Relaxed structures from a DFT study of Al substituting for Ni at the Σ5 (210)[001] symmetric tilt grain boundary in fluorite NiSi2

They can include metastable forms and reference structures, such as a clean host or a free molecule. Learned potentials proposed many of the starting structures, and made any amorphous part.

A periodic cell (AlNi83Si168), relaxed in r2SCAN with the first 42 atoms held:
252
Lattice="10.7722 0 0 5.3861 12.0437 0 0 0 25.7388" pbc="T T T"
Si 12.147 4.046 0.102
Si 4.014 4.057 0.12
Ni 2.696 5.966 0.09
Si 9.455 10.068 0.102
Si 12.093 10.079 0.12
Ni 10.775 11.988 0.09
Si 9.263 4.115 0.163
Si 6.57 10.136 0.163
Si 6.797 3.93 0.279
Si 14.876 9.952 0.279
Ni 10.621 0.058 0.409
Ni 7.928 6.08 0.409
Si 1.195 1.73 1.262
Si 4.316 1.717 1.298
Si 9.155 1.817 1.287
Si 12.395 7.739 1.298
Si 6.462 7.84 1.287
Si 9.274 7.751 1.262
Ni 6.696 1.787 1.36
Ni 4.003 7.809 1.36
Ni 10.716 3.628 1.915
Ni 8.023 9.65 1.915
Ni 5.268 3.761 1.99
Ni 13.347 9.783 1.99
Si 3.988 5.501 23.761
Si 6.817 5.533 23.784
Si 9.336 5.643 23.813
Si 12.13 5.596 23.805
Si 12.068 11.523 23.761
Si 9.437 11.618 23.805
Si 14.896 11.555 23.784
Si 6.643 11.665 23.813
Ni 5.478 3.757 24.126
Ni 10.667 3.772 24.136
Ni 7.974 9.794 24.136
Ni 13.557 9.779 24.126
Si 9.615 1.795 24.716
Si 6.922 7.817 24.716
Si 6.573 1.77 24.83
Si 3.88 7.792 24.83
Si 2.765 2.062 25.245
Si 10.844 8.084 25.245
Si 12.137 5.444 2.302
Si 3.983 5.64 2.287
Si 9.445 11.466 2.304
Si 12.062 11.662 2.287
Si 6.718 5.472 2.42
Si 9.37 5.471 2.355
Si 6.678 11.494 2.354
Si 14.799 11.494 2.42
Ni 2.699 1.207 3.011
Ni 10.778 7.23 3.006
Ni 8.151 1.214 3.218
Ni 5.457 7.238 3.217
Si 6.714 2.99 3.592
Si 12.11 3.005 3.643
Si 9.418 9.028 3.642
Si 14.793 9.013 3.593
Si 4.007 3.026 3.686
Si 9.449 3.014 3.732
Si 6.756 9.037 3.73
Si 12.086 9.048 3.686
Ni 2.653 4.864 4.138
Ni 10.734 10.885 4.139
Ni 8.099 4.837 4.192
Ni 5.409 10.86 4.192
Si 1.383 0.583 4.83
Si 4.023 0.604 4.825
Si 9.459 6.607 4.824
Si 12.1 6.628 4.819
Si 6.727 0.574 4.869
Si 9.461 0.572 4.898
Si 4.03 6.598 4.866
Si 6.766 6.595 4.896
Ni 5.377 2.377 5.476
Ni 10.831 2.375 5.497
Ni 8.137 8.399 5.492
Ni 13.452 8.4 5.477
Si 4.024 4.21 5.975
Si 6.74 4.179 5.988
Si 9.447 4.195 6
Si 12.144 4.219 5.989
Si 6.757 10.218 6
Si 9.453 10.239 5.992
Si 12.103 10.234 5.979
Si 14.818 10.203 5.984
Ni 10.787 5.99 6.622
Ni 8.102 12.009 6.635
Ni 5.38 5.957 6.66
Ni 13.465 11.978 6.664
Si 9.44 1.724 7.244
Si 6.743 7.749 7.232
Si 1.373 1.741 7.257
Si 6.738 1.746 7.265
Si 4.066 1.76 7.279
Si 4.039 7.769 7.266
Si 9.453 7.774 7.256
Si 12.134 7.786 7.277
Ni 5.408 9.583 7.744
Ni 2.707 3.589 7.759
Ni 8.103 3.562 7.752
Ni 10.785 9.616 7.764
Si 9.445 5.359 8.409
Si 12.127 5.378 8.405
Si 6.755 11.367 8.412
Si 9.437 11.393 8.433
Si 4.068 5.342 8.484
Si 6.73 5.318 8.451
Si 14.804 11.331 8.463
Si 12.156 11.359 8.489
Ni 10.776 1.076 9.031
Ni 8.082 7.117 9.013
Ni 5.419 1.111 9.071
Ni 13.479 7.139 9.069
Si 1.334 2.94 9.52
Si 9.46 2.915 9.53
Si 6.749 8.933 9.53
Si 9.414 8.978 9.544
Si 6.793 2.927 9.643
Si 4.054 2.961 9.608
Si 4.071 8.957 9.62
Si 12.105 8.991 9.632
Ni 5.423 4.707 10.249
Ni 10.782 4.75 10.204
Ni 8.082 10.761 10.23
Ni 13.493 10.728 10.266
Si 6.739 0.436 10.93
Si 1.278 0.466 10.885
Si 4.101 0.509 10.874
Si 4.009 6.428 10.944
Si 6.813 6.405 10.928
Si 9.323 6.496 10.9
Si 12.167 6.549 10.872
Si 9.525 0.351 10.971
Ni 2.628 2.256 11.231
Ni 5.464 8.253 11.249
Ni 8.23 2.257 11.286
Ni 10.665 8.267 11.254
Si 12.342 4.244 11.799
Si 6.538 10.207 11.822
Si 9.3 4.234 11.867
Si 9.569 10.27 11.954
Si 5.406 3.919 12.32
Si 13.372 9.954 12.368
Ni 5.358 0.069 12.943
Si 1.276 1.94 13.05
Si 4.063 1.98 12.987
Si 6.716 1.956 12.965
Si 4.009 7.991 12.976
Si 6.841 7.952 13.031
Si 12.123 7.97 12.995
Si 9.626 1.908 13.057
Si 9.355 8.127 13.149
Ni 13.463 6.056 13.154
Ni 5.55 11.893 13.196
Ni 8.156 6.044 13.323
Si 3.946 4.297 14.148
Si 6.845 4.307 14.147
Si 7.019 10.205 14.141
Si 14.938 10.302 14.129
Si 11.828 10.356 14.148
Al 12.103 4.236 14.19
Si 9.407 4.254 14.218
Ni 9.434 10.276 14.214
Ni 2.732 2.362 14.828
Ni 8.106 2.385 14.794
Ni 5.421 8.431 14.804
Ni 10.862 8.344 14.87
Si 4.07 0.419 15.135
Si 9.482 0.544 15.213
Si 6.687 0.579 15.18
Si 4.034 6.606 15.21
Si 1.336 0.552 15.254
Si 6.757 6.603 15.256
Si 9.433 6.611 15.295
Si 12.166 6.574 15.257
Ni 5.397 4.807 15.908
Ni 13.448 10.85 15.882
Ni 10.743 4.801 15.991
Ni 7.992 10.865 16.081
Si 6.734 3.005 16.543
Si 9.423 9.093 16.482
Si 14.81 9.057 16.528
Si 1.351 2.987 16.574
Si 4.046 3.003 16.559
Si 9.404 3.004 16.602
Si 6.712 9.042 16.604
Si 12.15 9.039 16.573
Ni 5.389 1.167 17.006
Ni 13.509 7.193 17.046
Ni 10.741 1.173 17.069
Ni 8.068 7.215 17.068
Si 4.054 5.414 17.714
Si 6.712 5.441 17.718
Si 9.409 5.448 17.746
Si 12.127 5.438 17.736
Si 9.42 11.471 17.749
Si 12.121 11.455 17.7
Si 14.769 11.454 17.71
Si 6.693 11.468 17.783
Ni 2.696 3.638 18.375
Ni 8.043 3.649 18.367
Ni 5.331 9.663 18.375
Ni 10.779 9.67 18.357
Si 1.333 1.821 18.892
Si 4.05 1.806 18.867
Si 6.703 1.807 18.862
Si 9.4 1.818 18.887
Si 4.019 7.828 18.889
Si 6.711 7.844 18.882
Si 12.132 7.841 18.871
Si 9.418 7.866 18.871
Ni 8.051 0.034 19.507
Ni 5.369 6.05 19.511
Ni 10.777 6.077 19.519
Ni 2.693 0.058 19.551
Si 6.714 4.269 20.138
Si 9.416 4.292 20.123
Si 6.718 10.312 20.124
Si 14.779 10.292 20.14
Si 4.021 4.255 20.17
Si 12.116 4.271 20.163
Si 9.423 10.293 20.153
Si 12.097 10.279 20.165
Ni 5.381 2.424 20.639
Ni 10.746 2.449 20.634
Ni 8.053 8.476 20.63
Ni 13.45 8.449 20.651
Si 6.725 0.644 21.314
Si 1.347 0.698 21.349
Si 9.396 0.661 21.3
Si 4.033 6.668 21.311
Si 6.71 6.683 21.302
Si 9.429 6.721 21.327
Si 4.01 0.68 21.371
Si 12.086 6.697 21.362
Ni 8.075 4.928 21.904
Ni 5.375 10.948 21.901
Ni 2.677 4.906 21.955
Ni 10.754 10.926 21.952
Si 6.747 3.059 22.428
Si 9.394 3.099 22.414
Si 6.701 9.12 22.413
Si 14.823 9.079 22.431
Si 4.043 3.052 22.51
Si 12.081 3.087 22.514
Si 9.386 9.109 22.511
Si 12.119 9.075 22.514
Ni 2.657 1.311 23.138
Ni 8.07 1.268 23.113
Ni 5.377 7.29 23.112
Ni 10.734 7.33 23.13

A periodic cell (AlNi83Si168), relaxed in r2SCAN with the first 42 atoms held:
252
Lattice="10.7722 0 0 5.3861 12.0437 0 0 0 25.7388" pbc="T T T"
Si 12.147 4.046 0.102
Si 4.014 4.057 0.12
Ni 2.696 5.966 0.09
Si 9.455 10.068 0.102
Si 12.093 10.079 0.12
Ni 10.775 11.988 0.09
Si 9.263 4.115 0.163
Si 6.57 10.136 0.163
Si 6.797 3.93 0.279
Si 14.876 9.952 0.279
Ni 10.621 0.058 0.409
Ni 7.928 6.08 0.409
Si 1.195 1.73 1.262
Si 4.316 1.717 1.298
Si 9.155 1.817 1.287
Si 12.395 7.739 1.298
Si 6.462 7.84 1.287
Si 9.274 7.751 1.262
Ni 6.696 1.787 1.36
Ni 4.003 7.809 1.36
Ni 10.716 3.628 1.915
Ni 8.023 9.65 1.915
Ni 5.268 3.761 1.99
Ni 13.347 9.783 1.99
Si 3.988 5.501 23.761
Si 6.817 5.533 23.784
Si 9.336 5.643 23.813
Si 12.13 5.596 23.805
Si 12.068 11.523 23.761
Si 9.437 11.618 23.805
Si 14.896 11.555 23.784
Si 6.643 11.665 23.813
Ni 5.478 3.757 24.126
Ni 10.667 3.772 24.136
Ni 7.974 9.794 24.136
Ni 13.557 9.779 24.126
Si 9.615 1.795 24.716
Si 6.922 7.817 24.716
Si 6.573 1.77 24.83
Si 3.88 7.792 24.83
Si 2.765 2.062 25.245
Si 10.844 8.084 25.245
Si 12.137 5.443 2.301
Si 3.983 5.641 2.285
Si 9.445 11.463 2.303
Si 12.06 11.661 2.285
Si 6.718 5.473 2.419
Si 9.371 5.471 2.355
Si 6.677 11.492 2.356
Si 14.798 11.493 2.419
Ni 2.701 1.205 3.008
Ni 10.779 7.228 3.011
Ni 8.149 1.213 3.213
Ni 5.456 7.238 3.218
Si 6.716 2.99 3.59
Si 12.114 3.007 3.634
Si 9.418 9.026 3.64
Si 14.79 9.011 3.595
Si 4.008 3.024 3.685
Si 9.445 3.015 3.722
Si 6.756 9.036 3.729
Si 12.088 9.046 3.689
Ni 2.655 4.865 4.137
Ni 10.732 10.881 4.138
Ni 8.098 4.839 4.19
Ni 5.404 10.857 4.194
Si 1.382 0.581 4.823
Si 4.024 0.601 4.822
Si 9.461 6.604 4.829
Si 12.099 6.624 4.827
Si 6.723 0.571 4.862
Si 9.456 0.571 4.891
Si 4.032 6.598 4.868
Si 6.767 6.596 4.896
Ni 5.381 2.374 5.47
Ni 10.831 2.379 5.473
Ni 8.14 8.398 5.487
Ni 13.452 8.396 5.485
Si 4.033 4.211 5.967
Si 6.737 4.182 5.982
Si 9.448 4.193 5.994
Si 12.145 4.217 5.985
Si 6.756 10.212 6
Si 9.455 10.235 5.993
Si 12.096 10.227 5.981
Si 14.817 10.199 5.988
Ni 10.787 5.984 6.637
Ni 8.1 12.003 6.627
Ni 5.383 5.959 6.665
Ni 13.45 11.975 6.658
Si 9.427 1.73 7.204
Si 1.382 1.751 7.226
Si 6.747 7.752 7.231
Si 6.724 1.742 7.269
Si 4.063 1.755 7.271
Si 4.039 7.765 7.274
Si 9.451 7.773 7.255
Si 12.135 7.781 7.29
Ni 2.723 3.585 7.736
Ni 8.098 3.559 7.741
Ni 5.415 9.578 7.753
Ni 10.783 9.61 7.774
Si 9.448 5.34 8.416
Si 12.153 5.363 8.408
Si 14.8 11.33 8.438
Si 6.76 11.371 8.41
Si 9.426 11.389 8.43
Si 4.067 5.339 8.486
Si 6.727 5.308 8.455
Si 12.136 11.368 8.489
Ni 10.769 1.094 8.961
Ni 8.082 7.103 9.007
Ni 5.382 1.119 9.075
Ni 13.481 7.129 9.083
Si 1.359 2.933 9.504
Si 9.456 2.908 9.503
Si 6.762 2.931 9.626
Si 4.019 2.968 9.633
Si 6.761 8.938 9.551
Si 4.055 8.968 9.614
Si 9.407 8.97 9.557
Si 12.112 8.983 9.641
Ni 10.845 4.715 10.19
Ni 8.086 10.761 10.235
Ni 5.412 4.713 10.256
Ni 13.487 10.738 10.253
Si 1.253 0.481 10.824
Si 9.388 6.468 10.82
Si 6.705 0.421 10.922
Si 9.519 0.373 10.863
Si 4.079 0.516 10.886
Si 4.034 6.457 10.947
Si 6.754 6.489 10.868
Si 12.169 6.535 10.898
Ni 8.185 2.222 11.242
Ni 2.564 2.243 11.255
Ni 5.438 8.332 11.269
Ni 10.672 8.274 11.265
Si 9.401 4.088 11.796
Si 6.467 10.315 11.844
Si 9.611 10.3 11.946
Si 12.288 4.24 11.973
Si 5.3 3.918 12.352
Si 13.38 9.995 12.373
Ni 5.402 0.067 12.967
Si 9.562 1.813 13.021
Si 4.044 1.949 12.978
Si 6.721 1.963 12.969
Ni 13.468 6.076 12.975
Si 3.988 8.017 12.987
Si 6.835 8.027 13.05
Si 12.138 7.988 12.998
Al 8.152 5.861 13.079
Si 1.306 2.078 13.186
Si 9.336 8.21 13.171
Ni 5.554 12.018 13.448
Si 9.9 4.028 14.113
Si 6.781 4.183 14.207
Ni 12.205 4.207 14.25
Si 3.798 4.305 14.171
Si 7.022 10.261 14.161
Ni 9.465 10.299 14.223
Si 11.84 10.329 14.177
Si 14.929 10.335 14.153
Ni 8.159 2.386 14.793
Ni 5.393 8.467 14.815
Ni 2.855 2.265 14.881
Ni 10.883 8.29 14.867
Si 4.112 0.387 15.175
Si 6.714 0.585 15.185
Si 12.176 6.405 15.159
Si 4.014 6.614 15.184
Si 9.478 0.547 15.28
Si 6.735 6.611 15.261
Si 9.436 6.555 15.288
Si 1.396 0.565 15.357
Ni 5.361 4.825 15.915
Ni 13.43 10.848 15.904
Ni 10.718 4.799 16.088
Ni 8.032 10.82 16.113
Si 1.387 3.023 16.483
Si 6.753 3.018 16.539
Si 9.451 9.045 16.485
Si 14.791 9.058 16.539
Si 4.075 3.005 16.598
Si 9.411 3.008 16.616
Si 6.712 9.031 16.607
Si 12.136 9.02 16.575
Ni 5.433 1.171 17.027
Ni 13.492 7.181 17.02
Ni 10.761 1.189 17.102
Ni 8.063 7.205 17.08
Si 4.04 5.419 17.721
Si 6.706 5.438 17.715
Si 12.126 11.443 17.72
Si 14.778 11.458 17.715
Si 9.394 5.439 17.768
Si 12.125 5.444 17.754
Si 6.704 11.463 17.783
Si 9.448 11.469 17.761
Ni 2.695 3.639 18.377
Ni 8.024 3.639 18.383
Ni 5.328 9.663 18.376
Ni 10.786 9.662 18.372
Si 1.341 1.837 18.894
Si 4.057 1.808 18.87
Si 6.713 1.798 18.887
Si 9.405 1.824 18.896
Si 4.012 7.822 18.872
Si 6.707 7.844 18.884
Si 12.131 7.827 18.865
Si 9.418 7.861 18.875
Ni 8.065 0.027 19.518
Ni 2.702 0.058 19.548
Ni 5.367 6.051 19.513
Ni 10.77 6.08 19.542
Si 6.704 4.267 20.144
Si 9.413 4.289 20.125
Si 6.721 10.31 20.123
Si 14.785 10.285 20.148
Si 4.022 4.254 20.171
Si 12.111 4.271 20.158
Si 9.425 10.289 20.156
Si 12.104 10.273 20.171
Ni 10.744 2.455 20.644
Ni 13.454 8.438 20.646
Ni 8.051 8.474 20.633
Ni 5.375 2.421 20.651
Si 6.728 0.642 21.316
Si 1.349 0.701 21.339
Si 9.403 0.662 21.306
Si 4.033 6.663 21.314
Si 6.708 6.684 21.301
Si 9.425 6.722 21.336
Si 4.009 0.675 21.376
Si 12.085 6.696 21.371
Ni 8.072 4.927 21.903
Ni 5.382 10.949 21.904
Ni 2.676 4.902 21.953
Ni 10.758 10.923 21.953
Si 6.746 3.058 22.431
Si 9.392 3.1 22.418
Si 6.702 9.119 22.414
Si 14.824 9.079 22.429
Si 4.041 3.05 22.515
Si 12.079 3.087 22.515
Si 9.386 9.107 22.512
Si 12.121 9.071 22.514
Ni 2.654 1.31 23.138
Ni 8.069 1.268 23.114
Ni 5.377 7.29 23.112
Ni 10.733 7.331 23.136

A periodic cell (AlNi83Si168), relaxed in r2SCAN with the first 42 atoms held:
252
Lattice="10.7722 0 0 5.3861 12.0437 0 0 0 25.7388" pbc="T T T"
Si 12.147 4.046 0.102
Si 4.014 4.057 0.12
Ni 2.696 5.966 0.09
Si 9.455 10.068 0.102
Si 12.093 10.079 0.12
Ni 10.775 11.988 0.09
Si 9.263 4.115 0.163
Si 6.57 10.136 0.163
Si 6.797 3.93 0.279
Si 14.876 9.952 0.279
Ni 10.621 0.058 0.409
Ni 7.928 6.08 0.409
Si 1.195 1.73 1.262
Si 4.316 1.717 1.298
Si 9.155 1.817 1.287
Si 12.395 7.739 1.298
Si 6.462 7.84 1.287
Si 9.274 7.751 1.262
Ni 6.696 1.787 1.36
Ni 4.003 7.809 1.36
Ni 10.716 3.628 1.915
Ni 8.023 9.65 1.915
Ni 5.268 3.761 1.99
Ni 13.347 9.783 1.99
Si 3.988 5.501 23.761
Si 6.817 5.533 23.784
Si 9.336 5.643 23.813
Si 12.13 5.596 23.805
Si 12.068 11.523 23.761
Si 9.437 11.618 23.805
Si 14.896 11.555 23.784
Si 6.643 11.665 23.813
Ni 5.478 3.757 24.126
Ni 10.667 3.772 24.136
Ni 7.974 9.794 24.136
Ni 13.557 9.779 24.126
Si 9.615 1.795 24.716
Si 6.922 7.817 24.716
Si 6.573 1.77 24.83
Si 3.88 7.792 24.83
Si 2.765 2.062 25.245
Si 10.844 8.084 25.245
Si 12.133 5.445 2.301
Si 3.98 5.639 2.287
Si 9.44 11.467 2.302
Si 12.059 11.661 2.287
Si 6.714 5.474 2.417
Si 9.367 5.471 2.354
Si 6.673 11.493 2.355
Si 14.796 11.495 2.42
Ni 2.692 1.207 3.008
Ni 10.773 7.231 3.008
Ni 8.146 1.216 3.218
Ni 5.453 7.239 3.217
Si 6.707 2.989 3.594
Si 12.106 3.007 3.643
Si 9.413 9.029 3.644
Si 14.79 9.015 3.591
Si 3.997 3.028 3.681
Si 9.444 3.016 3.728
Si 6.751 9.039 3.73
Si 12.078 9.052 3.681
Ni 2.646 4.867 4.136
Ni 10.727 10.889 4.138
Ni 8.092 4.839 4.19
Ni 5.402 10.861 4.196
Si 1.375 0.586 4.829
Si 4.009 0.602 4.823
Si 9.451 6.608 4.824
Si 12.093 6.629 4.823
Si 6.717 0.579 4.868
Si 9.453 0.575 4.898
Si 4.021 6.603 4.863
Si 6.759 6.597 4.897
Ni 5.356 2.376 5.471
Ni 10.823 2.378 5.494
Ni 8.13 8.4 5.495
Ni 13.444 8.407 5.466
Si 4.011 4.214 5.973
Si 6.718 4.182 5.975
Si 9.436 4.196 5.996
Si 12.135 4.221 5.988
Si 6.748 10.22 6.004
Si 9.442 10.245 5.99
Si 12.094 10.238 5.977
Si 14.807 10.206 5.987
Ni 10.778 5.99 6.627
Ni 8.087 12.011 6.634
Ni 5.366 5.963 6.663
Ni 13.452 11.984 6.666
Si 9.427 1.732 7.235
Si 6.726 7.756 7.234
Si 6.709 1.743 7.262
Si 1.364 1.751 7.258
Si 4.049 1.764 7.282
Si 4.026 7.78 7.255
Si 9.443 7.776 7.259
Si 12.12 7.796 7.265
Ni 8.07 3.557 7.727
Ni 2.697 3.594 7.759
Ni 5.396 9.592 7.753
Ni 10.774 9.624 7.761
Si 6.713 5.314 8.45
Si 9.4 5.359 8.384
Si 12.111 5.373 8.416
Si 6.742 11.388 8.42
Si 9.422 11.403 8.431
Si 4.057 5.339 8.483
Si 14.797 11.346 8.457
Si 12.143 11.366 8.493
Ni 10.768 1.101 9.028
Ni 8.057 7.118 9.016
Ni 13.461 7.149 9.047
Ni 5.395 1.116 9.077
Si 9.407 2.906 9.51
Si 12.093 2.969 9.535
Si 6.757 8.961 9.525
Si 9.378 9.001 9.525
Si 6.764 2.927 9.631
Si 4.021 2.966 9.631
Si 4.07 8.962 9.635
Si 12.093 9 9.636
Ni 10.698 4.739 10.17
Ni 8.076 10.796 10.232
Ni 5.416 4.702 10.259
Ni 13.499 10.735 10.258
Si 4.067 6.507 10.835
Si 12.082 6.549 10.813
Si 6.714 0.421 10.936
Si 9.506 0.379 10.941
Si 1.24 0.475 10.92
Si 4.083 0.527 10.889
Si 6.804 6.4 10.932
Si 9.312 6.509 10.906
Ni 2.576 2.258 11.25
Ni 10.614 8.312 11.23
Ni 8.179 2.239 11.27
Ni 5.511 8.287 11.261
Si 9.221 4.216 11.841
Si 12.018 4.129 11.918
Si 6.557 10.243 11.851
Si 9.553 10.285 11.965
Si 5.29 3.955 12.379
Si 13.402 10.001 12.369
Si 12.109 8.035 12.94
Ni 5.378 0.065 12.956
Si 9.599 1.911 13.032
Si 4.055 1.958 12.99
Si 6.706 1.976 12.973
Al 2.691 5.916 12.951
Si 6.907 7.922 13.035
Si 4.069 8.059 13.001
Si 9.358 8.113 13.149
Si 1.294 2.034 13.158
Ni 8.246 5.94 13.273
Ni 5.552 11.975 13.27
Si 9.73 4.196 14.147
Si 6.889 4.281 14.129
Si 14.979 10.317 14.146
Ni 12.217 4.273 14.213
Si 7.062 10.222 14.151
Ni 9.477 10.26 14.233
Si 11.851 10.341 14.169
Si 3.872 4.208 14.306
Ni 8.144 2.387 14.785
Ni 5.515 8.45 14.815
Ni 2.805 2.251 14.875
Ni 10.897 8.287 14.856
Si 4.117 0.379 15.164
Si 9.487 0.543 15.231
Si 6.724 0.575 15.181
Si 6.814 6.567 15.232
Si 1.364 0.527 15.301
Si 12.153 6.427 15.274
Si 4.099 6.624 15.252
Si 9.46 6.554 15.283
Ni 5.431 4.796 15.928
Ni 13.469 10.827 15.887
Ni 10.721 4.775 16.09
Ni 8.039 10.837 16.104
Si 1.376 3.01 16.497
Si 6.776 3.001 16.539
Si 4.074 9.035 16.52
Si 9.46 9.052 16.473
Si 4.085 2.978 16.594
Si 9.412 2.99 16.611
Si 6.756 9.034 16.63
Si 12.166 9.008 16.563
Ni 5.441 1.155 17.021
Ni 10.758 1.164 17.072
Ni 8.091 7.19 17.069
Ni 13.527 7.184 17.055
Si 4.073 5.408 17.718
Si 6.737 5.425 17.733
Si 12.149 11.43 17.704
Si 14.786 11.444 17.711
Si 9.411 5.428 17.777
Si 12.149 5.432 17.752
Si 6.713 11.457 17.78
Si 9.455 11.462 17.758
Ni 2.718 3.628 18.369
Ni 8.049 3.627 18.392
Ni 5.345 9.654 18.378
Ni 10.799 9.653 18.357
Si 1.345 1.826 18.873
Si 4.071 1.793 18.872
Si 6.722 1.793 18.881
Si 9.418 1.805 18.887
Si 4.033 7.822 18.898
Si 6.727 7.831 18.879
Si 12.149 7.828 18.875
Si 9.436 7.851 18.871
Ni 8.069 0.018 19.513
Ni 2.706 0.053 19.547
Ni 5.383 6.043 19.517
Ni 10.794 6.071 19.537
Si 6.719 4.257 20.146
Si 9.43 4.285 20.13
Si 6.731 10.307 20.126
Si 9.435 10.284 20.148
Si 14.794 10.28 20.143
Si 4.032 4.247 20.173
Si 12.13 4.26 20.156
Si 12.109 10.267 20.167
Ni 10.758 2.444 20.635
Ni 8.064 8.468 20.629
Ni 5.384 2.415 20.65
Ni 13.462 8.441 20.66
Si 6.734 0.637 21.312
Si 1.357 0.694 21.34
Si 9.407 0.657 21.302
Si 4.042 6.661 21.313
Si 6.718 6.68 21.306
Si 9.438 6.716 21.333
Si 4.013 0.673 21.376
Si 12.094 6.695 21.372
Ni 8.081 4.924 21.906
Ni 5.386 10.945 21.904
Ni 2.682 4.9 21.954
Ni 10.759 10.921 21.95
Si 6.75 3.056 22.432
Si 9.402 3.093 22.412
Si 6.709 9.115 22.411
Si 14.829 9.079 22.435
Si 4.046 3.047 22.514
Si 12.084 3.084 22.515
Si 9.389 9.107 22.512
Si 12.124 9.071 22.515
Ni 2.658 1.309 23.139
Ni 8.072 1.266 23.112
Ni 5.38 7.289 23.112
Ni 10.736 7.33 23.135
